Relaxed structures: amorphous Al0.7Er0.3O1.5 on 4H-SiC

The learned potential PET-MAD made the insulator by melting and quenching. DFT then relaxed each cell, the stacks only partly.

A periodic stack with two interfaces, and hydrogen caps where the channel is cut (Al31C120Er13H24O78Si120), relaxed in r2SCAN:
386
Lattice="9.2284 5.328 0 -9.2284 5.328 0 0 0 45.3133" pbc="T T T"
Si -3.153 5.342 0.037
Si -1.597 7.99 0.006
Si -1.597 2.652 0.131
Si 9.174 5.298 0.118
C 3.017 1.765 0.593
C -4.664 4.44 0.635
C 1.48 4.419 0.557
C 4.562 4.429 0.579
C -3.144 7.121 0.585
C -0.045 7.083 0.602
C 3.022 7.11 0.573
C 6.105 7.093 0.648
C 1.499 9.754 0.621
C -0.049 1.752 0.662
C -1.598 4.441 0.654
C 7.641 4.429 0.666
Si -0.004 1.769 2.546
Si 3.07 1.776 2.488
Si -4.623 4.441 2.509
Si -1.549 4.444 2.53
Si 1.531 4.435 2.486
Si 4.605 4.433 2.483
Si 7.68 4.436 2.532
Si -3.092 7.111 2.493
Si -0.004 7.097 2.502
Si 3.065 7.106 2.491
Si 6.141 7.101 2.524
Si 1.537 9.762 2.516
C -1.538 0.888 3.142
C 1.538 0.888 3.142
C -6.152 3.552 3.142
C -3.076 3.552 3.142
C 0 3.552 3.142
C 3.076 3.552 3.142
C 6.152 3.552 3.142
C -4.614 6.216 3.142
C -1.538 6.216 3.142
C 1.538 6.216 3.142
C 4.614 6.216 3.142
C 0 8.88 3.142
Si -1.538 0.888 5.036
Si 1.538 0.888 5.036
Si -6.152 3.552 5.036
Si -3.076 3.552 5.036
Si 0 3.552 5.036
Si 3.076 3.552 5.036
Si 6.152 3.552 5.036
Si -4.614 6.216 5.036
Si -1.538 6.216 5.036
Si 1.538 6.216 5.036
Si 4.614 6.216 5.036
Si 0 8.88 5.036
C -3.076 1.776 5.666
C 0 1.776 5.666
C 3.076 1.776 5.666
C -7.69 4.44 5.666
C -4.614 4.44 5.666
C -1.538 4.44 5.666
C 1.538 4.44 5.666
C 4.614 4.44 5.666
C 7.69 4.44 5.666
C -3.076 7.104 5.666
C 0 7.104 5.666
C 3.076 7.104 5.666
Si -3.076 1.776 7.554
Si 0 1.776 7.554
Si 3.076 1.776 7.554
Si -7.69 4.44 7.554
Si -4.614 4.44 7.554
Si -1.538 4.44 7.554
Si 1.538 4.44 7.554
Si 4.614 4.44 7.554
Si 7.69 4.44 7.554
Si -3.076 7.104 7.554
Si 0 7.104 7.554
Si 3.076 7.104 7.554
C 0 0 8.178
C -4.614 2.664 8.178
C -1.538 2.664 8.178
C 1.538 2.664 8.178
C 4.614 2.664 8.178
C -6.152 5.328 8.178
C -3.076 5.328 8.178
C 0 5.328 8.178
C 3.076 5.328 8.178
C 6.152 5.328 8.178
C -1.538 7.992 8.178
C 1.538 7.992 8.178
Si 0 0 10.071
Si -4.614 2.664 10.071
Si -1.538 2.664 10.071
Si 1.538 2.664 10.071
Si 4.614 2.664 10.071
Si -6.152 5.328 10.071
Si -3.076 5.328 10.071
Si 0 5.328 10.071
Si 3.076 5.328 10.071
Si 6.152 5.328 10.071
Si -1.538 7.992 10.071
Si 1.538 7.992 10.071
C -3.076 1.776 10.702
C 0 1.776 10.702
C 3.076 1.776 10.702
C -7.69 4.44 10.702
C -4.614 4.44 10.702
C -1.538 4.44 10.702
C 1.538 4.44 10.702
C 4.614 4.44 10.702
C 7.69 4.44 10.702
C -3.076 7.104 10.702
C 0 7.104 10.702
C 3.076 7.104 10.702
H -3.076 1.776 11.772
H 0 1.776 11.772
H 3.076 1.776 11.772
H -7.69 4.44 11.772
H -4.614 4.44 11.772
H -1.538 4.44 11.772
H 1.538 4.44 11.772
H 4.614 4.44 11.772
H 7.69 4.44 11.772
H -3.076 7.104 11.772
H 0 7.104 11.772
H 3.076 7.104 11.772
H -3.076 1.776 15.632
H 0 1.776 15.632
H 3.076 1.776 15.632
H -7.69 4.44 15.632
H -4.614 4.44 15.632
H -1.538 4.44 15.632
H 1.538 4.44 15.632
H 4.614 4.44 15.632
H 7.69 4.44 15.632
H -3.076 7.104 15.632
H 0 7.104 15.632
H 3.076 7.104 15.632
C -3.076 1.776 16.702
C 0 1.776 16.702
C 3.076 1.776 16.702
C -7.69 4.44 16.702
C -4.614 4.44 16.702
C -1.538 4.44 16.702
C 1.538 4.44 16.702
C 4.614 4.44 16.702
C 7.69 4.44 16.702
C -3.076 7.104 16.702
C 0 7.104 16.702
C 3.076 7.104 16.702
Si 0 0 17.333
Si -4.614 2.664 17.333
Si -1.538 2.664 17.333
Si 1.538 2.664 17.333
Si 4.614 2.664 17.333
Si -6.152 5.328 17.333
Si -3.076 5.328 17.333
Si 0 5.328 17.333
Si 3.076 5.328 17.333
Si 6.152 5.328 17.333
Si -1.538 7.992 17.333
Si 1.538 7.992 17.333
C 0 0 19.227
C -4.614 2.664 19.227
C -1.538 2.664 19.227
C 1.538 2.664 19.227
C 4.614 2.664 19.227
C -6.152 5.328 19.227
C -3.076 5.328 19.227
C 0 5.328 19.227
C 3.076 5.328 19.227
C 6.152 5.328 19.227
C -1.538 7.992 19.227
C 1.538 7.992 19.227
Si -3.076 1.776 19.85
Si 0 1.776 19.85
Si 3.076 1.776 19.85
Si -7.69 4.44 19.85
Si -4.614 4.44 19.85
Si -1.538 4.44 19.85
Si 1.538 4.44 19.85
Si 4.614 4.44 19.85
Si 7.69 4.44 19.85
Si -3.076 7.104 19.85
Si 0 7.104 19.85
Si 3.076 7.104 19.85
C -3.076 1.776 21.738
C 0 1.776 21.738
C 3.076 1.776 21.738
C -7.69 4.44 21.738
C -4.614 4.44 21.738
C -1.538 4.44 21.738
C 1.538 4.44 21.738
C 4.614 4.44 21.738
C 7.69 4.44 21.738
C -3.076 7.104 21.738
C 0 7.104 21.738
C 3.076 7.104 21.738
Si -1.538 0.888 22.369
Si 1.538 0.888 22.369
Si -6.152 3.552 22.369
Si -3.076 3.552 22.369
Si 0 3.552 22.369
Si 3.076 3.552 22.369
Si 6.152 3.552 22.369
Si -4.614 6.216 22.369
Si -1.538 6.216 22.369
Si 1.538 6.216 22.369
Si 4.614 6.216 22.369
Si 0 8.88 22.369
C -1.538 0.888 24.262
C 1.538 0.888 24.262
C -6.152 3.552 24.262
C -3.076 3.552 24.262
C 0 3.552 24.262
C 3.076 3.552 24.262
C 6.152 3.552 24.262
C -4.614 6.216 24.262
C -1.538 6.216 24.262
C 1.538 6.216 24.262
C 4.614 6.216 24.262
C 0 8.88 24.262
Si -3.061 1.783 24.89
Si 0.006 1.774 24.885
Si -7.676 4.44 24.878
Si -4.604 4.45 24.932
Si -1.524 4.43 24.942
Si 4.611 4.433 24.905
Si 7.686 4.442 24.858
Si 1.551 4.453 24.895
Si -6.145 7.101 24.89
Si -3.075 7.096 24.907
Si 0.01 7.107 24.874
Si 3.091 7.103 24.89
C 7.694 4.446 26.738
C -3.006 1.799 26.76
C 0.06 1.759 26.76
C -7.636 4.436 26.759
C 4.64 4.417 26.825
C 1.606 4.486 26.787
C -6.116 7.106 26.767
C -3.035 7.089 26.828
C 0.054 7.133 26.752
C 3.156 7.116 26.761
C -1.454 4.417 26.894
C -4.563 4.479 26.876
Si 1.577 2.702 27.349
Si 6.158 5.369 27.332
Si -1.491 7.999 27.301
Si 0.04 10.627 27.307
Si -4.524 2.685 27.42
Si -6.141 5.35 27.449
Si 0.104 5.374 27.421
Si 1.637 7.999 27.377
Si -1.437 2.595 27.529
Si -2.978 5.317 27.538
Si 3.154 5.371 27.458
Si -4.594 7.949 27.456
O -0.11 10.386 28.933
O -4.335 2.651 29.015
O 1.618 2.796 28.95
O 6.149 5.399 28.998
O 0.334 5.701 29.043
O 1.762 7.994 29.01
O -1.443 8.076 29.015
O -1.262 2.333 29.13
O -6.367 5.48 29.108
O 3.293 5.581 29.121
O -4.737 7.729 29.108
O -2.743 5.404 29.165
Al 7.446 4.415 29.751
Al 2.687 1.823 29.892
Al -0.661 6.795 29.994
Al 4.897 6.637 30.105
Al 2.037 6.37 30.21
Al -0.408 1.597 30.519
Er 1.327 9.668 30.486
O 1.327 1.191 30.941
Al -2.713 5.143 30.901
Al -4.21 7.892 30.864
O 6.296 3.724 30.982
O 8.276 5.198 31.108
O 3.442 7.171 31.108
O 0.566 7.607 31.069
O 3.346 2.747 31.301
O -1.212 5.921 31.382
O 6.027 6.572 31.506
O 1.475 5.207 31.566
O -3.87 6.321 31.598
O -0.621 2.743 31.853
O -3.217 3.951 32.073
Al 6.697 5.014 32.24
Al 0.407 6.361 32.391
Er 1.587 3.129 32.488
Al -2.217 2.515 32.635
Al 3.603 7.753 32.77
O -5.691 4.196 33.032
Al -4.173 5.308 33.11
O 7.615 6.06 33.388
O 2.016 7.113 33.423
O 5.841 4.193 33.551
O 0.844 9.693 33.718
O 4.449 6.689 33.931
O 1.328 1.498 33.991
O -5.287 6.445 34.023
O -0.241 6.418 33.995
Al -6.754 5.371 34.092
Al -0.086 0.487 34.19
O 2.833 4.158 34.17
O -2.366 2.853 34.355
Al 2.944 5.878 34.384
O -2.984 5.449 34.513
Er 4.61 3.08 34.755
Al -1.487 6.151 35.143
Er 0.929 8.073 35.141
Er 6.321 6.081 35.205
Al -2.828 3.921 35.673
O -6.771 4.63 35.767
O -0.632 0.43 35.857
O 2.456 6.393 35.988
O -1.148 7.658 36.037
O -1.221 4.707 36.178
O 5.828 4.153 36.318
O -3.55 2.454 36.499
Al -5.598 5.144 37.005
O -3.804 4.947 37.087
Al -2.15 8.597 37.234
Er 0.774 0.885 37.468
Al -0.311 4.458 37.626
Al 2.709 5.665 37.567
O -6.257 6.657 37.555
Al -4.399 2.734 37.975
O 1.012 5.533 38.048
O -0.065 2.769 38.073
O -3.03 7.376 38.148
O -5.828 3.831 38.194
O -1.033 9.458 38.326
O 3.343 4.31 38.472
O 3.882 6.668 38.498
Al -3.002 5.674 38.634
O -1.329 5.087 38.982
Er 4.185 2.446 39.188
O -3.224 3.056 39.219
O -7.996 5.147 39.393
Al -6.728 3.924 39.691
Al -0.069 9.306 39.75
Al 4.068 5.478 39.851
O -4.053 5.849 40.027
O 1.199 8.016 40.005
Er -1.09 2.947 40.055
Er 0.583 5.89 40.116
O 5.097 4.168 40.44
Al -3.922 3.175 40.823
O 2.593 5.622 40.9
O 3.114 2.081 41.045
O -5.604 3.758 41.06
O 0.414 3.995 41.139
O 4.997 6.741 41.088
O -0.793 9.21 41.347
O -0.974 1.309 41.44
O -2.491 3.887 41.548
Er 6.52 5.164 41.701
Er 2.423 3.71 42.161
Er -4.871 6.092 42.197
Er 3.132 7.229 42.441
Al -0.225 1.629 42.975
Al -1.755 4.363 43.043
Al -0.172 8.942 42.96
O 1.233 2.474 43.627
O 4.356 2.592 43.557
O -0.312 5.217 43.627
O -6.187 5.276 43.643
O 2.948 5.366 43.629
O 1.314 8.105 43.577
O -3.107 5.305 43.695
O 6.179 5.341 43.699
O 9.146 5.304 43.714
O 4.608 7.991 43.681
O -1.487 8.116 43.704
O -1.456 2.703 43.767
Si 4.526 2.66 45.187
Si -6.194 5.313 45.248
Si 1.47 2.618 45.304
Si -0.08 5.313 45.257
Si 3.03 5.322 45.27
Si 6.108 5.32 45.299
Si 1.465 7.995 45.294
Si 4.592 8.003 45.29

A periodic stack with two interfaces, and hydrogen caps where the channel is cut (Al31C120Er13H24O78Si120), relaxed in r2SCAN:
386
Lattice="9.2284 5.328 0 -9.2284 5.328 0 0 0 44.9739" pbc="T T T"
Si 6.155 5.268 0.028
Si -1.531 7.962 0.027
Si -1.542 2.629 0.098
Si -3.057 5.317 0.081
C 0.024 7.084 0.541
C 0.012 1.762 0.612
C 3.078 1.781 0.585
C -4.6 4.423 0.612
C 1.526 4.442 0.625
C 4.615 4.436 0.644
C -3.075 7.092 0.639
C 3.079 7.099 0.596
C 6.144 7.063 0.636
C -1.514 9.74 0.623
C 1.55 9.76 0.563
C -1.522 4.414 0.654
Si 0.007 1.772 2.512
Si 3.075 1.778 2.486
Si -4.616 4.436 2.507
Si -1.529 4.434 2.536
Si 1.533 4.442 2.506
Si 4.613 4.441 2.516
Si -3.08 7.102 2.522
Si 0.011 7.099 2.483
Si 3.076 7.106 2.493
Si 6.144 7.092 2.526
Si -1.531 9.76 2.516
Si 1.539 9.765 2.477
C -1.538 0.888 3.142
C 1.538 0.888 3.142
C -6.152 3.552 3.142
C -3.076 3.552 3.142
C 0 3.552 3.142
C 3.076 3.552 3.142
C 6.152 3.552 3.142
C -4.614 6.216 3.142
C -1.538 6.216 3.142
C 1.538 6.216 3.142
C 4.614 6.216 3.142
C 0 8.88 3.142
Si -1.538 0.888 5.036
Si 1.538 0.888 5.036
Si -6.152 3.552 5.036
Si -3.076 3.552 5.036
Si 0 3.552 5.036
Si 3.076 3.552 5.036
Si 6.152 3.552 5.036
Si -4.614 6.216 5.036
Si -1.538 6.216 5.036
Si 1.538 6.216 5.036
Si 4.614 6.216 5.036
Si 0 8.88 5.036
C -3.076 1.776 5.666
C 0 1.776 5.666
C 3.076 1.776 5.666
C -7.69 4.44 5.666
C -4.614 4.44 5.666
C -1.538 4.44 5.666
C 1.538 4.44 5.666
C 4.614 4.44 5.666
C 7.69 4.44 5.666
C -3.076 7.104 5.666
C 0 7.104 5.666
C 3.076 7.104 5.666
Si -3.076 1.776 7.554
Si 0 1.776 7.554
Si 3.076 1.776 7.554
Si -7.69 4.44 7.554
Si -4.614 4.44 7.554
Si -1.538 4.44 7.554
Si 1.538 4.44 7.554
Si 4.614 4.44 7.554
Si 7.69 4.44 7.554
Si -3.076 7.104 7.554
Si 0 7.104 7.554
Si 3.076 7.104 7.554
C 0 0 8.178
C -4.614 2.664 8.178
C -1.538 2.664 8.178
C 1.538 2.664 8.178
C 4.614 2.664 8.178
C -6.152 5.328 8.178
C -3.076 5.328 8.178
C 0 5.328 8.178
C 3.076 5.328 8.178
C 6.152 5.328 8.178
C -1.538 7.992 8.178
C 1.538 7.992 8.178
Si 0 0 10.071
Si -4.614 2.664 10.071
Si -1.538 2.664 10.071
Si 1.538 2.664 10.071
Si 4.614 2.664 10.071
Si -6.152 5.328 10.071
Si -3.076 5.328 10.071
Si 0 5.328 10.071
Si 3.076 5.328 10.071
Si 6.152 5.328 10.071
Si -1.538 7.992 10.071
Si 1.538 7.992 10.071
C -3.076 1.776 10.702
C 0 1.776 10.702
C 3.076 1.776 10.702
C -7.69 4.44 10.702
C -4.614 4.44 10.702
C -1.538 4.44 10.702
C 1.538 4.44 10.702
C 4.614 4.44 10.702
C 7.69 4.44 10.702
C -3.076 7.104 10.702
C 0 7.104 10.702
C 3.076 7.104 10.702
H -3.076 1.776 11.772
H 0 1.776 11.772
H 3.076 1.776 11.772
H -7.69 4.44 11.772
H -4.614 4.44 11.772
H -1.538 4.44 11.772
H 1.538 4.44 11.772
H 4.614 4.44 11.772
H 7.69 4.44 11.772
H -3.076 7.104 11.772
H 0 7.104 11.772
H 3.076 7.104 11.772
H -3.076 1.776 15.632
H 0 1.776 15.632
H 3.076 1.776 15.632
H -7.69 4.44 15.632
H -4.614 4.44 15.632
H -1.538 4.44 15.632
H 1.538 4.44 15.632
H 4.614 4.44 15.632
H 7.69 4.44 15.632
H -3.076 7.104 15.632
H 0 7.104 15.632
H 3.076 7.104 15.632
C -3.076 1.776 16.702
C 0 1.776 16.702
C 3.076 1.776 16.702
C -7.69 4.44 16.702
C -4.614 4.44 16.702
C -1.538 4.44 16.702
C 1.538 4.44 16.702
C 4.614 4.44 16.702
C 7.69 4.44 16.702
C -3.076 7.104 16.702
C 0 7.104 16.702
C 3.076 7.104 16.702
Si 0 0 17.333
Si -4.614 2.664 17.333
Si -1.538 2.664 17.333
Si 1.538 2.664 17.333
Si 4.614 2.664 17.333
Si -6.152 5.328 17.333
Si -3.076 5.328 17.333
Si 0 5.328 17.333
Si 3.076 5.328 17.333
Si 6.152 5.328 17.333
Si -1.538 7.992 17.333
Si 1.538 7.992 17.333
C 0 0 19.227
C -4.614 2.664 19.227
C -1.538 2.664 19.227
C 1.538 2.664 19.227
C 4.614 2.664 19.227
C -6.152 5.328 19.227
C -3.076 5.328 19.227
C 0 5.328 19.227
C 3.076 5.328 19.227
C 6.152 5.328 19.227
C -1.538 7.992 19.227
C 1.538 7.992 19.227
Si -3.076 1.776 19.85
Si 0 1.776 19.85
Si 3.076 1.776 19.85
Si -7.69 4.44 19.85
Si -4.614 4.44 19.85
Si -1.538 4.44 19.85
Si 1.538 4.44 19.85
Si 4.614 4.44 19.85
Si 7.69 4.44 19.85
Si -3.076 7.104 19.85
Si 0 7.104 19.85
Si 3.076 7.104 19.85
C -3.076 1.776 21.738
C 0 1.776 21.738
C 3.076 1.776 21.738
C -7.69 4.44 21.738
C -4.614 4.44 21.738
C -1.538 4.44 21.738
C 1.538 4.44 21.738
C 4.614 4.44 21.738
C 7.69 4.44 21.738
C -3.076 7.104 21.738
C 0 7.104 21.738
C 3.076 7.104 21.738
Si -1.538 0.888 22.369
Si 1.538 0.888 22.369
Si -6.152 3.552 22.369
Si -3.076 3.552 22.369
Si 0 3.552 22.369
Si 3.076 3.552 22.369
Si 6.152 3.552 22.369
Si -4.614 6.216 22.369
Si -1.538 6.216 22.369
Si 1.538 6.216 22.369
Si 4.614 6.216 22.369
Si 0 8.88 22.369
C -1.538 0.888 24.262
C 1.538 0.888 24.262
C -6.152 3.552 24.262
C -3.076 3.552 24.262
C 0 3.552 24.262
C 3.076 3.552 24.262
C 6.152 3.552 24.262
C -4.614 6.216 24.262
C -1.538 6.216 24.262
C 1.538 6.216 24.262
C 4.614 6.216 24.262
C 0 8.88 24.262
Si 0.003 1.775 24.882
Si 3.074 1.778 24.884
Si -7.696 4.444 24.901
Si -4.603 4.437 24.9
Si -1.539 4.442 24.88
Si 1.531 4.439 24.874
Si 4.612 4.441 24.911
Si 7.695 4.446 24.91
Si -3.078 7.103 24.893
Si -0.001 7.108 24.925
Si 3.074 7.105 24.895
Si 6.148 7.103 24.898
C 1.511 4.441 26.746
C -3.083 1.781 26.796
C 0.006 1.79 26.757
C 3.07 1.791 26.775
C -4.584 4.441 26.808
C -1.538 4.448 26.758
C 4.597 4.447 26.83
C -7.697 4.466 26.787
C 7.701 4.469 26.814
C -3.086 7.112 26.785
C 3.061 7.109 26.779
C -0.014 7.122 26.878
Si -1.531 2.664 27.366
Si 1.532 2.677 27.375
Si 4.598 2.656 27.413
Si -6.138 5.347 27.372
Si -3.034 5.343 27.414
Si -0.01 5.316 27.411
Si 3.014 5.332 27.383
Si -1.579 8.036 27.443
Si 4.607 7.974 27.419
Si 0.011 0.05 27.452
Si 6.153 5.344 27.451
Si 1.543 8.029 27.463
O -1.439 2.73 28.986
O 1.55 2.715 29.047
O -6.039 5.285 28.995
O 2.794 5.279 29.013
O -0.013 0.244 29.1
O -0.027 5.108 29.072
O -2.749 5.435 29.105
O 6.137 5.377 29.077
O -4.607 7.806 29.075
O 4.452 7.951 29.089
O -1.826 8.124 29.07
O 1.695 8.187 29.084
Al -6.107 3.675 29.687
Al -1.456 4.216 29.928
Al -3.027 7.076 30.002
Al 1.474 4.539 30.127
Al 0.384 1.72 30.202
Er 4.463 5.809 30.42
Al 3.394 2.133 30.499
Er 7.76 4.542 30.657
O 0.08 3.468 30.98
O 1.956 1.167 31.098
O 2.917 3.752 31.144
O -4.349 6.821 31.265
O -0.843 1.214 31.444
O -2.466 3.805 31.376
O -5.853 3.984 31.4
O 1.336 5.761 31.46
O -1.912 7.215 31.454
O 5.868 4.792 31.604
O 0.459 9.365 31.983
Al -4.161 3.582 32.087
Al -7.183 5.006 32.084
O 4.854 7.155 32.073
Al -1.197 2.806 32.285
Er 0.229 7.196 32.556
Al -3.218 6.619 32.692
Al 5.991 5.82 33.041
Er 1.79 4.263 33.069
O -4.001 5.011 33.177
O -2.276 1.992 33.528
O -0.402 3.89 33.591
O 7.405 4.549 33.645
O -7.362 5.219 33.781
O -1.569 6.494 33.801
Al 0.07 10.051 33.805
O -3.68 7.819 33.994
O 1.898 6.206 34.077
O 4.688 5.607 34.286
Al -1.919 8.266 34.505
O 0.016 8.406 34.563
Al -1.249 5.003 34.74
Al 3.41 6.86 34.712
O -0.097 0.832 34.836
O -5.279 3.157 34.82
O 2.596 3.137 34.933
Al -4.487 4.705 34.887
Al -1.541 1.732 35.079
Al 4.278 2.509 35.227
O -2.806 4.625 35.501
O -5.304 6.138 35.616
Er 1.701 1.126 35.949
Al 5.024 5.329 36.028
O -0.174 5.368 36.104
O 6.585 6.083 36.099
O -1.898 8.074 36.257
O -1.087 2.626 36.492
O 4.908 3.634 36.52
O 3.509 6.171 36.483
Er 0.168 7.498 36.715
Er 1.785 4.57 36.813
Al -1.62 1.069 37.574
O 1.86 2.623 37.633
Er -2.245 4.115 37.558
Al -2.82 8.614 37.651
O 1.611 8.875 37.717
O 0.061 0.464 37.757
O 6.524 4.994 38.348
O 1.272 6.126 38.322
O -4.293 4.145 38.42
Er 3.433 7.874 38.617
O -0.919 8.378 38.641
Al 0.349 9.631 38.72
O -2.156 2.222 38.783
O -3.226 7.304 38.806
O -0.904 4.523 39.209
Er 1.263 1.706 39.534
Al 0.351 5.662 39.767
Al 6.099 5.629 39.993
Er -4.273 5.685 39.988
O 4.461 6.274 40.032
Al -1.981 7.803 40.053
Al -1.571 3.04 40.262
O -8.781 5.106 40.25
O -6.268 6.146 40.382
O 2.729 8.418 40.535
O -0.666 6.741 40.805
O 6.56 4.041 40.856
O 0.074 2.908 41.012
O 1.547 5.162 40.999
O -2.124 1.358 41.069
O -2.836 4.042 41.058
O -2.999 6.973 41.413
Er -7.385 4.568 41.831
Er 3.093 6.65 41.757
Al 0.899 4.022 42.193
Al -1.581 6.263 42.351
Al -3.122 8.599 42.414
Al 7.673 6.168 42.605
Al -3.104 3.549 42.68
O -0.181 5.223 43.214
O 1.7 8.027 43.202
O -0.092 0.086 43.27
O -4.494 2.658 43.287
O 1.447 2.838 43.327
O 6.352 5.14 43.327
O -6.059 5.321 43.302
O -1.644 7.852 43.326
O -1.727 2.531 43.383
O 4.742 2.827 43.357
O -2.847 5.187 43.394
O 3.02 5.281 43.361
Si 1.581 7.99 44.834
Si 1.547 2.684 44.929
Si -9.209 5.318 44.947
Si -6.123 5.337 44.895
Si -0.005 5.292 44.938
Si 4.609 2.677 44.95
Si 3.074 5.308 44.958
Si 4.609 7.965 44.966
